FrLiZnPo2 (I-4m2)

The starting structure is a guess, made by putting other elements into another crystal's structure, with its cell estimated from like compounds, by learned potentials and a fit to DFT's volumes.

Method
HSE06: hybrid DFT (our DFT code), gave the structure
r2SCAN: meta-GGA DFT (our DFT code), relaxed for itself
PET-MAD-S 1.6: machine-learned potential, relaxed for itself

Computing times, on virtual CPUs of a shared AMD EPYC server
Method | k-points | One run
HSE06 (our DFT code) | 6×6×6 | 71 s on 8 CPUs
HSE06 (VASP) | 4×4×4 | not given
r2SCAN (our DFT code) | 6×6×6 | 76 s on 1 CPU
r2SCAN+D3(BJ)-ATM (our DFT code) | 6×6×6 | 61 s on 1 CPU
HISS (our DFT code) | 3×3×3 | 87 s on 1 CPU
PET-MAD-S 1.6 | n/a | under 1 s on 1 CPU
One run is the wall time to compute the 5-atom cell from scratch, at fixed geometry with those k-points, plus any analysis of its bands, orbitals and charges, which differs between methods. Semilocal runs correct the energies, forces and stresses of HSE06 (VASP) for a coarse k-mesh, and a single run's time leaves them out.

Spin-orbit coupling splits the 6p bands of Po by 2 eV or more, so the gaps, masses and densities of states of a method without it are rough.

Structure
data_FrLiZnPo2
_symmetry_space_group_name_H-M 'I-4m2'
_symmetry_Int_Tables_number 119
_cell_length_a 4.635
_cell_length_b 4.635
_cell_length_c 16.27
_cell_angle_alpha 90
_cell_angle_beta 90
_cell_angle_gamma 90
loop_
_atom_site_label
_atom_site_fract_x
_atom_site_fract_y
_atom_site_fract_z
Li1 0 0.5 0.25
Zn1 0.5 0 0.25
Po1 0 0 0.3502
Fr1 0 0 0

Properties
Property | HSE06 | r2SCAN | PET-MAD-S 1.6
Band gap (eV) | 1.26 | 1.03 | n/a
Formation energy (eV/atom) | −0.839 | −0.845 | −0.812
Volume per atom (Å³) | 34.95 | 34.85 | 34.79
Bulk modulus (GPa) | n/a | n/a | 21
Harmonic-mean electron mass (m_e) | n/a | 0.107 | n/a

In HSE06 the gap is direct; the valence edge is mainly Po p; the conduction edge is mainly Zn s and Po s. SG4 typically makes a semiconductor's gap 1.2 eV too narrow. SG4 in the program VASP disagrees on the band gap, giving 0.49 eV. PBEsol in our DFT code disagrees on the band gap, giving 0.56 eV.

Stability
At 0 K, PBEsol in our DFT code finds no imaginary vibration at the zone centre.